Relaxed structures from a DFT study of Al on Zn's site next to Mg on Zn's site in ZnO (P63mc)

They can include metastable forms, forms that only their symmetry keeps from distorting, and reference structures, such as a clean host or a free molecule. Many lattices were held, and may come from another functional. Learned potentials proposed many of the starting structures, and made any amorphous part.

A supercell with the defect (1 Al, 1 Mg, 70 O and 68 Zn atoms, charge +1), relaxed in r2SCAN:
140
Lattice="0 11.2078 -5.2115 8.0885 -8.4059 -5.2115 -8.0885 -8.4059 -5.2115" pbc="T T T"
O 0.007 -9.332 -13.668
O 0.017 -3.753 -13.663
Mg 1.618 -4.678 -13.053
Zn -0.005 -7.479 -13.041
Zn -1.619 -4.659 -13.031
Zn -3.229 -1.869 -13.036
Zn 0.001 -1.876 -13.031
Zn 3.236 -1.877 -13.033
O 0.016 -13.102 -11.057
O 1.618 -10.274 -11.056
O 0.016 -7.46 -11.081
O 3.219 -7.46 -11.08
O -1.616 -4.661 -11.055
O 1.618 -4.685 -11.101
O 0.001 -1.873 -11.054
O 3.235 -1.872 -11.055
O -3.248 -1.842 -11.053
O -1.645 0.931 -11.054
O 1.618 0.932 -11.052
O 4.881 0.931 -11.053
O -1.609 -10.275 -11.05
O -3.229 -7.473 -11.043
O -5.002 1.018 -10.995
Zn -0.014 -14.948 -10.42
Zn -1.606 -12.147 -10.433
Zn 1.618 -12.138 -10.421
Zn 0.005 -9.331 -10.427
Zn -1.61 -6.53 -10.431
Zn 1.618 -6.526 -10.402
Zn -3.233 -3.723 -10.429
Zn 0.014 -3.742 -10.424
Zn 3.221 -3.742 -10.424
Zn -4.86 -0.94 -10.425
Zn -1.609 -0.94 -10.417
Zn 1.618 -0.936 -10.419
Zn 4.845 -0.939 -10.418
Al -6.471 1.862 -10.424
Zn -3.233 1.876 -10.424
Zn -0.006 1.859 -10.425
Zn 3.241 1.859 -10.426
Zn 6.47 1.876 -10.423
O -6.471 1.882 -8.633
O -1.611 -12.148 -8.454
O 0.001 -9.337 -8.451
O 3.235 -9.337 -8.451
O -1.612 -6.536 -8.454
O 4.848 -6.536 -8.454
O -6.471 -3.734 -8.454
O -4.86 -0.926 -8.456
O -3.247 1.871 -8.452
O 6.482 1.871 -8.452
O -4.869 4.653 -8.451
O 1.618 -12.146 -8.448
O -3.24 -9.348 -8.428
O -4.861 -6.546 -8.428
O 1.618 -6.533 -8.437
O -3.237 -3.732 -8.448
O 0.005 -3.736 -8.448
O 3.23 -3.736 -8.448
O 6.473 -3.732 -8.449
O -1.62 -0.933 -8.442
O 1.618 -0.934 -8.441
O 4.856 -0.932 -8.442
O -0.005 1.865 -8.446
O 3.241 1.864 -8.446
O -1.617 4.672 -8.449
O 1.617 4.666 -8.443
O 4.853 4.672 -8.448
Zn -4.855 -10.27 -7.83
Zn -1.607 -10.282 -7.827
Zn 1.618 -10.278 -7.821
Zn 4.844 -10.28 -7.823
Zn -3.223 -7.469 -7.83
Zn 0 -7.472 -7.815
Zn 3.236 -7.471 -7.813
Zn -4.853 -4.664 -7.829
Zn -1.614 -4.665 -7.822
Zn 1.616 -4.665 -7.799
Zn 4.851 -4.665 -7.824
Zn -6.47 -1.876 -7.817
Zn -3.237 -1.866 -7.816
Zn 0 -1.868 -7.812
Zn 3.237 -1.868 -7.813
Zn 6.47 -1.867 -7.816
Zn -4.849 0.928 -7.828
Zn -1.62 0.935 -7.812
Zn 1.618 0.936 -7.817
Zn 4.854 0.936 -7.811
Zn -3.231 3.748 -7.82
Zn -0.001 3.732 -7.818
Zn 3.236 3.732 -7.82
Zn -1.628 6.537 -7.825
Zn 1.62 6.529 -7.83
O -6.471 -7.648 -5.776
O -3.241 -7.478 -5.848
O -0.004 -7.479 -5.838
O 3.239 -7.479 -5.837
O 6.477 -7.478 -5.848
O -4.869 -4.697 -5.845
O -1.622 -4.67 -5.84
O 1.617 -4.672 -5.821
O 4.857 -4.671 -5.841
O -3.244 -1.869 -5.838
O -0.004 -1.869 -5.831
O 3.239 -1.869 -5.831
O -1.623 0.934 -5.832
O 1.617 0.938 -5.833
O -3.237 3.745 -5.844
O -0.005 3.738 -5.837
O 3.24 3.738 -5.837
O 1.618 6.547 -5.847
O -1.605 6.564 -5.842
O 0.149 9.424 -5.783
Zn -4.839 -6.543 -5.209
Zn -1.616 -6.538 -5.218
Zn 1.617 -6.549 -5.213
Zn 4.851 -6.538 -5.218
Zn -3.246 -3.742 -5.221
Zn -0.005 -3.739 -5.205
Zn 3.241 -3.739 -5.205
Zn -4.857 -0.925 -5.215
Zn -1.623 -0.937 -5.208
Zn 1.617 -0.933 -5.222
Zn 4.859 -0.938 -5.208
Zn -3.243 1.875 -5.22
Zn -0.002 1.871 -5.209
Zn 3.239 1.87 -5.209
Zn -1.62 4.682 -5.218
Zn 1.618 4.669 -5.223
Zn 0.009 7.465 -5.214
O -3.242 -3.74 -3.242
O -0.001 -3.726 -3.215
O 3.238 -3.725 -3.215
O -1.612 -0.942 -3.217
O 1.618 -0.934 -3.228
O 0.008 1.861 -3.217
Zn 0.003 -1.867 -2.621
Zn -1.628 0.937 -2.619
Zn 1.617 0.929 -2.615
Zn 0 3.741 -2.615
